Relaxed surfaces of TiO2 (I-42d)

Miller indices refer to the conventional cell with roughly a = 10.4 Å, c = 5.2 Å. A slab's termination, or an adsorbate's site, needn't be the most stable one. Unless it was free, the lattice is the bulk crystal's, which may come from another functional.

A (101) slab (72 O and 36 Ti atoms), relaxed in r2SCAN with the first 44 atoms held:
108
Lattice="10.6402 0 0 0 11.7606 0 0 0 28.2975" pbc="T T F"
O 5.98 1.108 11.714
O 0.66 6.988 11.714
O 3.366 2.673 11.882
Ti 6.886 2.673 11.882
Ti 1.566 8.554 11.882
O 8.686 8.554 11.882
O 5.98 4.239 12.051
O 0.66 10.119 12.051
Ti 0 0 12.449
Ti 5.32 5.88 12.449
O 9.98 4.608 12.834
O 4.66 10.488 12.834
O 1.315 1.048 13.126
O 6.635 6.929 13.126
O 7.98 2.569 13.316
O 2.66 8.449 13.316
Ti 2.66 2.217 13.482
Ti 7.98 8.097 13.482
O 4.005 5.734 13.688
O 9.325 11.615 13.688
O 1.955 3.74 14.149
Ti 9.074 3.74 14.149
Ti 3.754 9.621 14.149
O 7.275 9.621 14.149
O 4.005 1.746 14.609
O 9.325 7.627 14.609
Ti 2.66 5.264 14.816
Ti 7.98 11.144 14.816
O 7.98 4.912 14.981
O 2.66 10.793 14.981
O 6.635 0.552 15.171
O 1.315 6.433 15.171
O 9.98 2.873 15.463
O 4.66 8.753 15.463
Ti 5.32 1.601 15.848
Ti 0 7.481 15.848
O 5.98 3.242 16.246
O 0.66 9.122 16.246
O 3.366 4.807 16.415
Ti 6.886 4.807 16.415
Ti 1.566 10.688 16.415
O 8.686 10.688 16.415
O 0.66 0.493 16.584
O 5.98 6.373 16.584
O 5.746 3.508 7.089
O 4.111 0.801 7.651
Ti 5.419 2.018 8.133
O 10.413 7.649 8.131
O 7.394 5.57 8.215
O 4.432 6.094 8.231
O 1.729 10.51 8.234
Ti 5.703 4.858 8.294
O 9.713 2.001 8.472
O 6.866 1.241 8.701
Ti 8.869 6.611 8.717
Ti 2.894 0.12 8.798
Ti 0.691 9.102 8.84
O 4.862 8.778 9.244
O 7.876 7.962 9.329
O 4.72 3.378 9.385
O 2.233 1.72 9.479
Ti 3.92 7.479 9.488
Ti 8.683 1.455 9.598
O 9.928 9.882 9.597
O 2.095 8.421 10.035
O 9.549 5.656 10.066
Ti 2.934 3.177 10.24
O 3.936 11.397 10.18
Ti 8.303 9.37 10.355
O 8 2.928 10.543
O 1.613 4.422 10.58
O 6.913 10.487 10.65
O 9.75 0.596 11.018
O 4.52 6.626 11.017
Ti 0.152 5.295 11.335
Ti 5.37 11.231 11.315
Ti 0.05 2.13 16.982
Ti 5.472 8.066 16.963
O 4.43 1.005 17.279
O 9.84 6.735 17.281
O 1.593 2.874 17.647
O 6.934 8.94 17.717
O 2.68 10.433 17.755
Ti 2.983 3.991 17.942
O 9.256 1.964 18.118
Ti 8.254 10.184 18.058
O 4.229 7.705 18.231
O 7.415 4.94 18.262
Ti 3.363 0.146 18.7
O 4.607 3.479 18.7
Ti 9.24 5.882 18.809
O 7.553 11.642 18.818
O 10.04 9.984 18.913
O 2.556 5.4 18.969
O 10.182 4.583 19.053
Ti 8.214 1.481 19.5
Ti 6.012 4.259 19.458
O 1.546 0.359 19.597
Ti 3.548 6.75 19.58
O 4.392 11.361 19.826
Ti 0.383 8.504 20.004
O 7.049 2.851 20.064
O 9.752 7.267 20.067
O 2.074 7.791 20.082
O 5.092 5.712 20.166
Ti 0.098 11.343 20.165
O 9.431 0.799 20.647
O 0.426 9.853 21.209

A (101) slab (36 O and 18 Ti atoms), relaxed in r2SCAN with the first 20 atoms held:
54
Lattice="7.9298 0 0 0.7912 7.8902 0 0 0 28.0058" pbc="T T F"
O 3.069 4.55 11.591
O 7.033 5.473 11.882
Ti 3.174 2.871 12.268
O 1.514 2.26 12.666
Ti 7.675 1.881 12.834
O 2.898 7.161 12.834
O 7.122 0.159 13.003
Ti 7.139 6.458 13.401
O 4.164 2.878 13.786
O 5.479 6.731 14.078
O 7.018 2.763 14.268
Ti 3.71 6.944 14.434
O 8.129 5.581 14.64
Ti 5.415 2.788 15.101
O 3.054 5.398 15.101
O 2.365 0.366 15.561
Ti 1.451 4.9 15.768
O 5.281 1.19 15.933
O 1.486 3.118 16.123
O 5.451 4.042 16.415
O 8.667 7.507 7.605
O 4.784 7.399 8.062
O 3.282 4.495 8.497
O 1.296 1.944 8.669
Ti 4.616 5.692 8.767
Ti 7.942 0.462 8.976
O 6.059 4.743 9.151
Ti 2.234 3.237 9.397
Ti 4.329 0.469 9.576
O 6.039 0.628 9.572
O 0.941 4.287 10.055
O 1.677 7.256 10.252
O 4.491 6.729 10.421
O 3.461 2.048 10.452
Ti 7.15 4.276 10.59
O 6.894 2.657 11.339
Ti 2.814 6.376 11.288
Ti 1.456 1.392 16.831
O 7.698 0.946 17.258
O 1.525 5.68 17.351
Ti 5.925 0.62 17.573
O 6.365 6.722 17.601
Ti 5.798 5.044 17.997
O 2.399 1.038 18.243
O 5.136 1.64 18.778
O 4.251 5.303 18.89
Ti 2.428 5.33 18.952
O 6.941 4.252 19.076
O 2.072 3.567 19.397
Ti 3.39 2.012 19.523
O 1.376 5.856 20.251
Ti 8.337 4.195 20.367
O 3.223 1.27 20.939
O 7.988 3.611 21.841

A (001) slab (60 O and 30 Ti atoms), relaxed in r2SCAN with the first 32 atoms held:
90
Lattice="10.6402 0 0 0 10.6402 0 0 0 28.0901" pbc="T T F"
O 5.98 4.005 11.973
O 4.66 6.635 11.973
Ti 0 5.32 12.166
O 1.315 0.66 12.36
O 9.325 9.98 12.36
O 3.366 2.66 12.793
Ti 6.886 2.66 12.793
Ti 3.754 7.98 12.793
O 7.275 7.98 12.793
O 1.315 4.66 13.225
O 9.325 5.98 13.225
Ti 0 0 13.419
O 5.98 1.315 13.612
O 4.66 9.325 13.612
O 7.98 3.366 14.045
Ti 2.66 3.754 14.045
Ti 7.98 6.886 14.045
O 2.66 7.275 14.045
O 9.98 1.315 14.478
O 0.66 9.325 14.478
Ti 5.32 0 14.671
O 4.005 4.66 14.865
O 6.635 5.98 14.865
O 1.955 2.66 15.297
Ti 9.074 2.66 15.297
Ti 1.566 7.98 15.297
O 8.686 7.98 15.297
O 4.005 0.66 15.73
O 6.635 9.98 15.73
Ti 5.32 5.32 15.924
O 9.98 4.005 16.117
O 0.66 6.635 16.117
O 10.439 10.439 7.155
O 4.085 3.775 7.719
O 8.059 9.177 8.062
Ti 9.816 10.033 8.577
Ti 5.637 3.289 8.679
O 5.172 9.181 8.653
O 5.464 1.546 8.881
O 7.408 3.511 9.073
Ti 3.009 4.362 9.1
O 2.379 6.053 9.233
Ti 6.918 8.452 9.156
O 0.597 8.824 9.303
O 9.507 1.222 9.416
Ti 5.048 10.602 9.697
O 6.478 6.629 9.761
O 4.681 4.394 9.949
Ti 8.831 2.705 10.122
O 2.258 3.02 10.125
Ti 1.611 7.623 10.105
O 8.453 8.291 10.353
O 6.5 9.934 10.605
O 3.663 0.503 10.764
O 9.896 3.995 11.037
Ti 5.698 5.58 11.002
O 0.529 6.737 11.234
O 2.764 8.415 11.335
Ti 2.542 1.723 11.462
O 7.888 1.949 11.484
Ti 7.885 9.234 11.674
Ti 8.075 9.234 16.416
Ti 2.778 1.723 16.628
O 8.073 1.949 16.606
O 2.556 8.415 16.755
O 4.791 6.737 16.856
O 6.065 3.995 17.053
Ti 10.262 5.58 17.088
O 1.657 0.503 17.326
O 9.461 9.934 17.485
O 7.507 8.291 17.737
Ti 7.13 2.705 17.968
O 3.062 3.02 17.965
Ti 3.709 7.623 17.985
O 0.64 4.394 18.141
O 9.483 6.629 18.329
Ti 0.272 10.602 18.393
O 6.453 1.222 18.674
O 4.723 8.824 18.787
O 2.941 6.053 18.857
Ti 9.043 8.452 18.934
O 8.553 3.511 19.017
Ti 2.312 4.362 18.99
O 10.497 1.546 19.209
Ti 10.323 3.289 19.411
O 0.148 9.181 19.437
Ti 6.145 10.033 19.513
O 7.902 9.177 20.028
O 1.235 3.775 20.372
O 5.521 10.439 20.935

A (321) slab (60 O and 30 Ti atoms), relaxed in r2SCAN with the first 36 atoms held:
90
Lattice="7.9298 0 0 -3.9562 14.0647 0 0 0 28.2479" pbc="T T F"
Ti 0 0 11.631
O -2.296 13.341 11.721
Ti -0.528 12.942 11.836
Ti 4.105 2.126 12.061
Ti 4.229 9.75 12.435
O 4.24 0.368 12.454
O 2.503 2.644 12.714
Ti -1.442 7.327 12.733
O 2.488 6.254 12.791
O 2.46 9.816 12.845
O 0.026 11.517 12.817
O 4.885 8.138 12.921
O 5.357 3.042 13.008
O -0.191 8.575 13.156
O 3.199 14.043 13.27
Ti 0.8 10.044 13.538
O -2.889 10.946 13.518
O -1.477 5.736 13.609
Ti 6.347 4.016 14.173
O 0.077 3.292 14.263
Ti 1.846 2.894 14.378
Ti 2.523 6.142 14.604
O 2.658 4.384 14.997
Ti 2.646 13.766 14.978
O 0.92 6.66 15.257
O 0.905 10.27 15.333
Ti -3.024 11.343 15.275
O 2.399 1.468 15.359
O 0.877 13.832 15.387
O 3.302 12.154 15.464
O 3.774 7.058 15.551
O -1.773 12.591 15.698
O 5.573 3.994 15.813
O 7.414 0.898 16.061
Ti -0.783 14.06 16.08
O 4.87 9.752 16.152
O 4.886 1.091 7.563
O 3.636 13.493 7.572
Ti 6.643 0.929 8.084
O -2.586 10.982 8.224
O -0.248 2.382 8.46
O 1.914 10.776 8.46
O 5.403 7.626 8.648
Ti -3.007 12.703 8.613
O -1.676 13.913 8.656
Ti 3.994 0.556 9.094
Ti -2.249 9.381 9.163
O -0.453 9.438 9.49
O 5.942 0.207 9.601
Ti 1.31 9.433 9.69
Ti 1.956 12.108 9.669
O 6.451 4.439 9.774
Ti 5.603 6.13 9.776
Ti -0.054 3.357 10.034
O 0.149 12.816 10.092
O 3.856 1.95 10.195
O 1.888 7.759 10.214
O 3.761 12.637 10.169
O 1.231 4.619 10.431
O 3.968 5.785 10.431
O 4.745 9.747 10.627
O 1.634 10.804 10.838
Ti 2.273 6.105 11.014
O -1.286 6.934 10.958
O -0.018 1.735 11.09
O -1.359 7.119 16.948
Ti 4.828 7.971 16.867
Ti 4.1 3.828 16.975
Ti 0.366 6.97 17.052
Ti 1.067 10.387 17.247
O 2.411 2.957 17.4
O 0.889 8.636 17.636
Ti 6.696 1.476 17.722
O 2.719 0.224 17.837
O 2.578 11.026 17.857
O 4.881 2.183 17.975
O 4.071 5.048 18.032
O 0.905 5.469 18.052
O -0.127 11.608 18.072
O 4.098 8.079 18.309
O -0.161 2.731 18.422
Ti 1.325 3.776 18.575
O 2.787 14.059 18.603
Ti 3.346 1.667 19.035
Ti 3.299 12.248 19.139
Ti -1.032 12.816 19.085
O -2.681 12.348 19.347
O 2.35 2.885 19.901
O 3.591 0.222 20.077
O 2.527 11.979 20.532

A (301) slab (48 O and 24 Ti atoms), relaxed in r2SCAN with the first 28 atoms held:
72
Lattice="10.6338 0 0 5.3104 9.2128 0 0 0 26.4677" pbc="T T F"
O 12.818 8.926 11.381
Ti 12.397 7.163 11.454
Ti 7.867 1.474 11.647
O 7.876 7.623 11.668
O 9.653 1.69 11.816
Ti 6.091 7.855 11.816
Ti 10.732 3.129 11.985
O 5.4 6.192 11.964
Ti 3.54 2.046 12.178
O 1.804 2.561 12.251
O 4.617 3.43 12.639
O 12.637 6.54 13.139
O 9.933 4.221 13.198
O 3.78 0.665 13.328
O 7.177 1.889 13.263
Ti 5.415 4.938 13.263
O 5.731 8.694 13.387
O 7.121 4.877 13.887
Ti 8.857 5.118 14.349
O 9.278 6.88 14.275
Ti 9.637 8.641 14.541
O 4.336 5.577 14.563
Ti 13.184 5.809 14.711
O 11.423 8.858 14.711
Ti 7.192 1.083 14.88
O 12.493 4.147 14.858
Ti 0 0 15.072
O 8.897 0.516 15.146
O 14.96 9.171 7.275
O 3.728 1.481 7.759
Ti 13.283 8.8 8.061
O 6.277 0.155 8.166
O 13.656 7.014 8.234
O 8.838 3.969 8.355
O 12.39 4.587 8.435
O 11.103 2.105 8.711
Ti 10.657 3.826 8.741
Ti 10.396 0.453 8.837
Ti 4.517 0.611 8.875
O 5.254 4.66 8.957
Ti 3.332 5.377 8.961
O 8.939 8.123 9.049
Ti 7.084 4.169 9.297
O 8.697 0.588 9.432
O 7.764 5.552 10.133
O 5.691 8.561 10.221
Ti 8.926 6.981 10.363
O 7.178 2.772 10.532
O 10.587 4.134 10.53
O 4.099 1.445 10.624
O 13.484 5.946 10.613
O 10.678 6.963 11.009
O 1.31 1.209 15.35
O 6.348 2.452 15.875
Ti 1.804 2.778 16.066
Ti 5.083 3.705 16.097
O 12.85 6.772 16.201
O 5.475 7.77 16.189
O 9.125 5.26 16.307
O 8.987 8.606 16.266
O 3.623 2.9 16.619
O 11.083 3.066 17.12
Ti 8.922 7.019 17.136
O 5.521 5.014 17.199
Ti 5.532 6.792 17.669
Ti 10.481 4.701 17.874
O 10.579 6.829 17.944
Ti 12.703 6.69 17.991
O 7.348 7.029 18.079
O 12.426 5.056 18.354
O 14.502 7.076 18.453
O 9.548 4.381 19.153
